Relaxed structures: Fm-3m K2Pt(111) on R-3 MgPSe3(0001)

4 cells of K2Pt(111) on 3 of MgPSe3(0001), with [01-1] along [10-10]; the film is strained by +4.4% and +4.4% in the plane and −4.1% along its normal. The learned potential PET-MAD placed the film on the substrate, for up to three pairs of terminations. DFT then relaxed up to 6 Å on each side of the interface, with the rest of the substrate held and the rest of the film rigid, and the same atoms of each slab alone.

The interface (48 K, 18 Mg, 18 P, 24 Pt and 54 Se atoms), relaxed in r2SCAN+rVV10:
162
Lattice="0 11.0709 0 -9.5877 -5.5354 0 0 0 56" pbc="T T F"
Se -8.503 -3.698 6.732
Se -5.344 -1.861 6.733
Se -8.533 0.018 6.733
Se -2.141 0.018 6.733
Se -5.307 1.837 6.732
Se -8.54 3.675 6.733
Se -2.148 3.675 6.733
Se -5.337 5.553 6.733
Se -2.111 7.373 6.732
P -6.393 -3.691 7.335
P -3.197 1.844 7.335
P -0.001 7.38 7.335
Mg -3.2 -1.844 8.439
Mg -6.395 3.691 8.439
Mg -0.004 3.691 8.439
Mg -6.395 0.001 8.457
Mg -0.004 0.001 8.457
Mg -3.2 5.537 8.457
P -6.393 -3.688 9.549
P -3.197 1.847 9.549
P -0.001 7.382 9.549
Se -7.456 -1.867 10.153
Se -4.244 0.017 10.154
Se -7.48 1.856 10.157
Se -1.088 1.856 10.157
Se -4.26 3.669 10.153
Se -7.44 5.552 10.154
Se -1.048 5.552 10.154
Se -4.284 7.391 10.157
Se -1.065 9.204 10.153
Se -8.553 -3.698 13.441
Se -5.318 -1.815 13.441
Se -8.501 -0.022 13.441
Se -2.109 -0.022 13.441
Se -5.357 1.837 13.441
Se -8.514 3.72 13.441
Se -2.122 3.72 13.441
Se -5.305 5.513 13.441
Se -2.161 7.373 13.441
P -6.392 0 14.045
P 0 0 14.045
P -3.196 5.535 14.045
Mg -6.392 -3.69 15.128
Mg -3.196 1.845 15.128
Mg 0 7.381 15.128
Mg -3.196 -1.845 15.177
Mg -6.392 3.69 15.177
Mg 0 3.69 15.177
P -6.392 0 16.26
P 0 0 16.26
P -3.196 5.535 16.26
Se -7.427 -1.837 16.864
Se -4.283 0.022 16.864
Se -7.465 1.815 16.864
Se -1.073 1.815 16.864
Se -4.231 3.698 16.864
Se -7.479 5.558 16.864
Se -1.087 5.558 16.864
Se -4.269 7.351 16.864
Se -1.035 9.234 16.864
Se -8.526 -3.656 20.237
Se -5.315 -1.868 20.18
Se -8.549 -0.004 20.206
Se -2.13 -0.006 20.18
Se -5.331 1.884 20.172
Se -8.515 3.704 20.203
Se -2.106 3.693 20.204
Se -5.355 5.551 20.204
Se -2.123 7.399 20.181
P -6.397 3.707 20.79
P -0.005 3.706 20.836
P -3.191 9.226 20.77
Mg -6.391 -3.675 21.946
Mg -6.384 -0.011 21.851
Mg -0.008 0.01 21.926
Mg -3.183 1.836 21.871
Mg -3.2 5.565 21.898
Mg -0.017 7.404 21.917
P -6.388 3.691 23.014
P -3.187 9.219 22.99
P -0.016 3.724 23.066
Se -4.262 -0.005 23.571
Se -7.427 1.828 23.558
Se -4.253 3.671 23.557
Se -7.451 5.513 23.64
Se -7.482 -1.814 23.666
Se -1.064 1.877 23.665
Se -1.079 5.554 23.659
Se -4.259 7.425 23.674
Se -1.098 9.263 23.676
K -8.539 -3.659 26.509
K -8.652 1.906 26.605
K -3.719 4.751 26.611
K -3.755 -0.879 26.706
Pt -5.372 1.921 27.446
Pt -0.565 4.666 27.455
Pt -5.365 7.442 27.458
Pt -0.568 10.211 27.455
K -6.991 -0.86 28.451
K -2.153 1.931 28.451
K -6.962 4.671 28.455
K -2.168 7.44 28.512
K -5.368 1.909 30.658
K -0.57 4.67 30.677
K -5.383 7.445 30.671
K -0.567 10.225 30.67
Pt -6.967 -0.858 31.633
Pt -2.173 1.91 31.633
Pt -6.967 4.678 31.633
Pt -2.173 7.445 31.633
K -8.564 -3.625 32.619
K -3.771 -0.857 32.619
K -8.564 1.911 32.619
K -3.771 4.678 32.619
K -6.966 -0.856 34.805
K -2.172 1.911 34.805
K -6.966 4.679 34.805
K -2.172 7.447 34.805
Pt -8.565 -3.625 35.785
Pt -3.771 -0.858 35.785
Pt -8.565 1.91 35.785
Pt -3.771 4.678 35.785
K -5.369 1.911 36.771
K -0.575 4.678 36.771
K -5.369 7.446 36.771
K -0.575 10.214 36.771
K -8.564 -3.624 38.957
K -3.77 -0.856 38.957
K -8.564 1.911 38.957
K -3.77 4.679 38.957
Pt -5.369 1.91 39.937
Pt -0.575 4.678 39.937
Pt -5.369 7.445 39.937
Pt -0.576 10.213 39.937
K -6.966 -0.857 40.923
K -2.173 1.91 40.923
K -6.966 4.678 40.923
K -2.173 7.446 40.923
K -5.368 1.911 43.109
K -0.575 4.679 43.109
K -5.368 7.447 43.109
K -0.575 10.215 43.109
Pt -6.967 -0.858 44.089
Pt -2.173 1.91 44.089
Pt -6.967 4.678 44.089
Pt -2.173 7.445 44.089
K -8.566 -3.628 45.047
K -3.772 -0.86 45.047
K -8.566 1.908 45.047
K -3.772 4.675 45.047
K -6.97 -0.842 47.223
K -2.176 1.926 47.223
K -6.97 4.693 47.223
K -2.176 7.461 47.223
Pt -8.568 -3.624 48.179
Pt -3.774 -0.856 48.179
Pt -8.568 1.912 48.179
Pt -3.774 4.679 48.179
K -5.372 1.918 49.15
K -0.578 4.686 49.15
K -5.372 7.454 49.15
K -0.578 10.221 49.15

The strained slab of Fm-3m K2Pt(111) alone (48 K and 24 Pt atoms), relaxed in r2SCAN+rVV10:
72
Lattice="0 11.0709 0 -9.5877 -5.5354 0 0 0 35.84" pbc="T T F"
K -8.574 -3.622 6.634
K -3.78 -0.854 6.634
K -8.574 1.913 6.634
K -3.78 4.681 6.634
Pt -5.38 1.912 7.552
Pt -0.587 4.679 7.552
Pt -5.38 7.447 7.552
Pt -0.587 10.215 7.552
K -6.976 -0.855 8.56
K -2.182 1.912 8.56
K -6.976 4.68 8.56
K -2.182 7.448 8.56
K -5.379 1.91 10.729
K -0.585 4.678 10.729
K -5.379 7.446 10.729
K -0.585 10.213 10.729
Pt -6.978 -0.86 11.695
Pt -2.185 1.908 11.695
Pt -6.978 4.676 11.695
Pt -2.185 7.444 11.695
K -8.576 -3.627 12.681
K -3.782 -0.859 12.681
K -8.576 1.909 12.681
K -3.782 4.677 12.681
K -6.978 -0.858 14.867
K -2.184 1.91 14.867
K -6.978 4.677 14.867
K -2.184 7.445 14.867
Pt -8.576 -3.627 15.847
Pt -3.783 -0.859 15.847
Pt -8.576 1.908 15.847
Pt -3.783 4.676 15.847
K -5.38 1.909 16.832
K -0.586 4.677 16.832
K -5.38 7.444 16.832
K -0.586 10.212 16.832
K -8.575 -3.626 19.018
K -3.782 -0.858 19.018
K -8.575 1.91 19.018
K -3.782 4.677 19.018
Pt -5.38 1.908 19.998
Pt -0.587 4.676 19.998
Pt -5.38 7.444 19.998
Pt -0.587 10.211 19.998
K -6.978 -0.859 20.984
K -2.184 1.909 20.984
K -6.978 4.677 20.984
K -2.184 7.444 20.984
K -5.38 1.91 23.17
K -0.586 4.677 23.17
K -5.38 7.445 23.17
K -0.586 10.213 23.17
Pt -6.978 -0.86 24.15
Pt -2.185 1.908 24.15
Pt -6.978 4.676 24.15
Pt -2.185 7.444 24.15
K -8.577 -3.629 25.109
K -3.783 -0.862 25.109
K -8.577 1.906 25.109
K -3.783 4.674 25.109
K -6.982 -0.844 27.285
K -2.188 1.924 27.285
K -6.982 4.692 27.285
K -2.188 7.459 27.285
Pt -8.579 -3.626 28.24
Pt -3.785 -0.858 28.24
Pt -8.579 1.91 28.24
Pt -3.785 4.678 28.24
K -5.383 1.917 29.212
K -0.59 4.684 29.212
K -5.383 7.452 29.212
K -0.59 10.22 29.212
